Relaxed point defects in Bi4O4Se3 (Amm2)

Each is one defect in a periodic cell, named by the atoms that it adds and removes. Nearby atoms may have rearranged, and its site needn't be the most stable one. Unless it was free, the lattice is the bulk crystal's, which may come from another functional.

Sc in place of one Bi atom (Bi19O20ScSe15, charge -2), loosely relaxed in r2SCAN:
55
Lattice="-8.3791 -1.9613 6.6411 -8.3791 -1.9613 -6.6411 8.3791 -7.8453 0" pbc="T T T"
O -4.206 -3.777 -5.161
O -4.203 -8.123 -5.024
Bi -1.958 -7.919 -4.279
Bi -6.357 -3.863 -4.114
Se 0.156 -5.772 -2.791
Se -0.07 -9.797 -2.701
Se -7.872 -5.791 -2.527
Se -5.207 -5.867 -2.119
Se 3.042 -5.782 -1.981
Se -5.534 -1.95 -1.983
Se -3.106 -2.031 -2.004
Se -5.562 -9.859 -1.874
Se -3.144 -10.069 -1.726
Se -2.625 -5.949 -1.649
Se -10.749 -6.128 -1.547
Bi -8.67 -7.796 -0.161
Bi -16.353 -4.01 -0.176
Bi -8.509 -3.965 -0.079
Bi -0.105 -7.826 -0.043
Bi -12.627 -7.468 -0.027
Bi 0.036 -3.915 0.026
Bi -4.178 -7.88 0.137
Bi 4.17 -7.88 0.22
Bi -4.125 -4.008 0.178
Sc -12.579 -3.873 0.426
O -8.406 -9.852 1.038
O -6.435 -3.897 0.966
O -0.077 -9.787 1.058
O 1.946 -7.92 1.061
O 6.27 -7.913 1.141
O -6.325 -7.756 1.09
O -8.445 -5.903 1.076
O -0.015 -5.883 1.094
O -10.564 -3.943 1.114
O -0.001 -1.903 1.102
O -10.472 -7.958 1.163
O -2.048 -7.857 1.18
O 1.957 -3.953 1.169
O -1.965 -3.86 1.185
O -14.614 -3.812 1.176
O -4.209 -9.847 1.457
O -4.112 -5.851 1.527
O -4.193 -1.966 1.49
Bi -6.524 -2.004 2.34
Bi -6.489 -9.684 2.401
Bi -6.512 -5.946 2.421
Bi 2.059 -5.905 2.45
Bi -1.95 -1.878 2.412
Bi -2.037 -9.884 2.485
Bi -1.988 -5.952 2.495
Bi -10.363 -5.861 2.507
Se -8.551 -3.972 3.746
Se 0.006 -7.867 3.897
Se -2.898 -7.886 4.683
Se -5.672 -3.504 5.233

Sc in place of one Bi atom (Bi19O20ScSe15), loosely relaxed in r2SCAN:
55
Lattice="-8.3791 -1.9613 6.6411 -8.3791 -1.9613 -6.6411 8.3791 -7.8453 0" pbc="T T T"
Bi -8.399 -1.965 -6.619
Bi -4.179 -5.86 -6.405
O -4.232 -7.809 -5.128
O -4.204 -3.899 -5.136
Bi -1.932 -7.859 -4.092
Bi -6.418 -3.901 -4.143
Bi -10.304 -3.919 -4.037
Se -0.064 -9.793 -2.688
Se -8.404 -5.871 -2.681
Se -0.046 -5.859 -2.719
Se -5.586 -9.926 -2.096
Se -3.132 -9.827 -1.964
Se -11.432 -5.888 -1.953
Se -5.427 -5.901 -1.926
Se -2.982 -5.908 -1.894
Se 2.909 -5.851 -1.921
Se -5.447 -1.96 -1.898
Se -2.988 -1.982 -1.853
Bi -8.369 -7.852 0.016
Bi 0 -3.924 0.048
Bi 0.051 -7.864 0.08
Bi -8.339 -3.908 0.056
Bi -12.531 -3.903 0.249
Bi -4.158 -7.866 0.257
Bi 4.198 -7.847 0.262
Bi -4.142 -3.926 0.256
O -8.398 -9.807 1.133
O -6.356 -7.874 1.131
O -10.405 -7.829 1.137
O -8.363 -5.865 1.124
O 0.022 -5.898 1.143
O -14.763 -3.921 1.137
O -10.364 -3.883 1.116
O -1.976 -7.894 1.15
O 2.035 -7.938 1.242
O 6.333 -7.847 1.171
O -2.016 -3.947 1.174
O 2.011 -3.886 1.157
O -6.338 -3.841 1.22
O -8.251 -1.959 1.241
O -0.018 -1.96 1.151
O -4.226 -9.818 1.512
O -4.189 -5.922 1.523
O -4.305 -1.966 1.539
Sc -6.297 -1.986 2.245
Bi -6.405 -9.787 2.483
Bi -10.276 -5.913 2.531
Bi -1.831 -9.828 2.586
Bi -6.373 -5.853 2.554
Bi -1.918 -5.905 2.562
Bi 2.013 -5.879 2.556
Se -8.395 -3.901 3.948
Se -0.08 -7.845 4.01
Se -5.494 -3.803 4.522
Se -3.019 -7.854 4.737

Sc in place of one Bi atom (Bi19O20ScSe15, charge -1, atomic moments summing to 0.7 μB), loosely relaxed in r2SCAN:
55
Lattice="-8.3791 -1.9613 6.6411 -8.3791 -1.9613 -6.6411 8.3791 -7.8453 0" pbc="T T T"
O -4.161 -3.817 -5.15
O -4.191 -8.077 -5.035
Bi -1.98 -7.93 -4.263
Bi -6.375 -3.919 -4.09
Se -0.049 -9.814 -2.743
Se -8.229 -5.806 -2.732
Se 0.062 -5.821 -2.733
Se -5.297 -5.899 -2.044
Se -2.848 -5.947 -1.959
Se 2.984 -5.795 -1.968
Se -5.484 -1.963 -1.975
Se -3.054 -2.016 -2.025
Se -5.555 -9.826 -1.879
Se -3.113 -9.984 -1.742
Se -11.013 -5.89 -1.651
Bi -16.408 -3.982 -0.12
Bi -8.458 -7.868 -0.03
Bi -0.037 -7.837 -0.01
Bi -12.589 -7.567 0.047
Bi -8.529 -3.951 -0.046
Bi 0.069 -3.925 0.007
Bi -4.168 -7.92 0.182
Bi 4.208 -7.859 0.214
Bi -4.199 -3.936 0.214
Sc -12.556 -3.925 0.41
O -6.4 -3.911 1.043
O -8.332 -9.854 1.051
O -0.056 -9.808 1.084
O -10.375 -7.938 1.135
O 1.96 -7.911 1.097
O 6.329 -7.914 1.09
O -6.381 -7.779 1.13
O -2.043 -7.807 1.144
O -8.402 -5.882 1.086
O -0.008 -5.88 1.09
O -10.533 -3.909 1.107
O -1.976 -3.882 1.115
O 0.038 -1.924 1.102
O -14.587 -3.86 1.166
O 2.027 -3.946 1.153
O -4.221 -9.847 1.435
O -4.156 -5.815 1.512
O -4.215 -1.987 1.476
Bi -6.485 -5.896 2.437
Bi -6.498 -1.974 2.4
Bi -1.886 -1.925 2.408
Bi -2.003 -9.868 2.517
Bi -6.434 -9.777 2.475
Bi -10.356 -5.905 2.517
Bi -1.974 -5.902 2.476
Bi 2.051 -5.879 2.473
Se -8.496 -3.923 3.805
Se -0.023 -7.862 3.907
Se -2.954 -7.861 4.679
Se -5.602 -3.61 5.185

Sc in place of one Bi atom (Bi19O20ScSe15, charge +2), relaxed in r2SCAN:
55
Lattice="-8.3791 -1.9613 6.6411 -8.3791 -1.9613 -6.6411 8.3791 -7.8453 0" pbc="T T T"
Bi -8.383 -1.969 -6.551
Bi -4.12 -5.818 -6.412
O -4.202 -7.775 -5.192
O -4.213 -3.889 -5.071
Bi -1.989 -7.865 -4.152
Bi -10.329 -3.904 -4.067
Bi -6.403 -3.905 -4.081
Se -8.331 -5.858 -2.627
Se 0.144 -5.783 -2.594
Se -0.397 -9.825 -2.466
Se -5.998 -10.561 -2.154
Se -3.648 -9.741 -2.22
Se -5.3 -5.97 -1.97
Se -11.395 -5.855 -1.954
Se -3.162 -1.95 -1.994
Se -2.85 -5.956 -1.857
Se -5.63 -1.928 -1.908
Bi -8.359 -3.929 0.032
Bi 0.016 -3.895 0.034
Bi 0.048 -7.86 0.053
Bi -8.395 -7.825 0.066
Bi 4.208 -7.837 0.197
Bi -4.132 -3.94 0.171
Bi -4.098 -7.853 0.273
Bi -12.536 -3.942 0.343
O -6.329 -7.837 1.12
O -6.326 -3.899 1.136
O -2.013 -3.938 1.131
O -8.407 -9.792 1.199
O -1.946 -7.863 1.184
O 2.064 -7.915 1.189
O 6.325 -7.857 1.186
O -10.414 -7.803 1.211
O -8.373 -5.853 1.2
O 0.058 -5.867 1.164
O -14.756 -3.92 1.235
O -10.384 -3.875 1.176
O 2.044 -3.922 1.177
O -8.258 -1.965 1.224
O -0.01 -1.948 1.23
O -4.277 -1.985 1.43
O -4.214 -9.829 1.549
O -4.124 -5.886 1.496
Sc -6.267 -2.019 2.052
Bi 2.036 -5.783 2.432
Bi -6.361 -9.753 2.493
Bi -6.364 -5.874 2.495
Bi -1.945 -5.827 2.456
Bi -1.84 -9.878 2.559
Bi -10.23 -5.91 2.612
Se -8.47 -3.87 4.044
Se 0.061 -7.759 4.193
Se -5.219 -7.809 4.568
Se -5.436 -3.81 4.55
Se -2.751 -7.763 4.852

Sc in place of one Bi atom (Bi19O20ScSe15, charge +1, atomic moments summing to 0.7 μB), loosely relaxed in r2SCAN:
55
Lattice="-8.3791 -1.9613 6.6411 -8.3791 -1.9613 -6.6411 8.3791 -7.8453 0" pbc="T T T"
Bi -4.192 -5.881 -6.403
O -4.194 -7.867 -5.152
O -4.193 -3.838 -5.173
Bi -1.913 -7.86 -4.188
Bi -6.386 -3.872 -4.149
Se -8.389 -5.879 -2.676
Se 0.006 -5.871 -2.742
Se -8.385 -1.966 -2.74
Se -5.404 -1.964 -1.96
Se -2.964 -1.979 -1.953
Se -2.977 -5.992 -1.922
Se -5.42 -5.947 -1.941
Se 2.987 -5.792 -1.945
Se -3.018 -10.035 -1.768
Se -5.41 -9.948 -1.835
Se -11.346 -5.761 -1.839
Bi -8.374 -7.846 -0.012
Bi -0.02 -7.841 -0.004
Bi -16.674 -3.919 -0.02
Bi -8.46 -3.93 -0.022
Bi 0.021 -3.932 -0.004
Bi -4.181 -7.852 0.239
Bi 4.198 -7.852 0.199
Bi -4.194 -3.925 0.201
Sc -12.567 -3.915 0.479
O -8.348 -9.816 1.119
O -0.053 -9.804 1.101
O -10.393 -7.884 1.141
O 1.99 -7.857 1.1
O 6.391 -7.857 1.077
O -6.365 -7.813 1.14
O -8.412 -5.871 1.117
O 0.001 -5.884 1.127
O -14.627 -3.919 1.126
O -10.509 -3.932 1.136
O -6.395 -3.917 1.072
O -1.992 -3.92 1.106
O 0.054 -1.961 1.099
O -2.028 -7.823 1.162
O 2.024 -3.954 1.155
O -4.186 -9.893 1.469
O -4.18 -5.864 1.492
O -4.19 -1.963 1.471
Bi -6.46 -1.967 2.427
Bi -1.909 -1.96 2.432
Bi -1.981 -9.861 2.497
Bi -6.403 -9.801 2.507
Bi -10.353 -5.894 2.504
Bi -6.462 -5.871 2.46
Bi -1.956 -5.905 2.487
Bi 1.957 -5.869 2.479
Se -8.365 -3.909 3.904
Se 0.014 -7.834 3.971
Se -2.952 -7.788 4.71
Se -5.356 -3.726 4.834
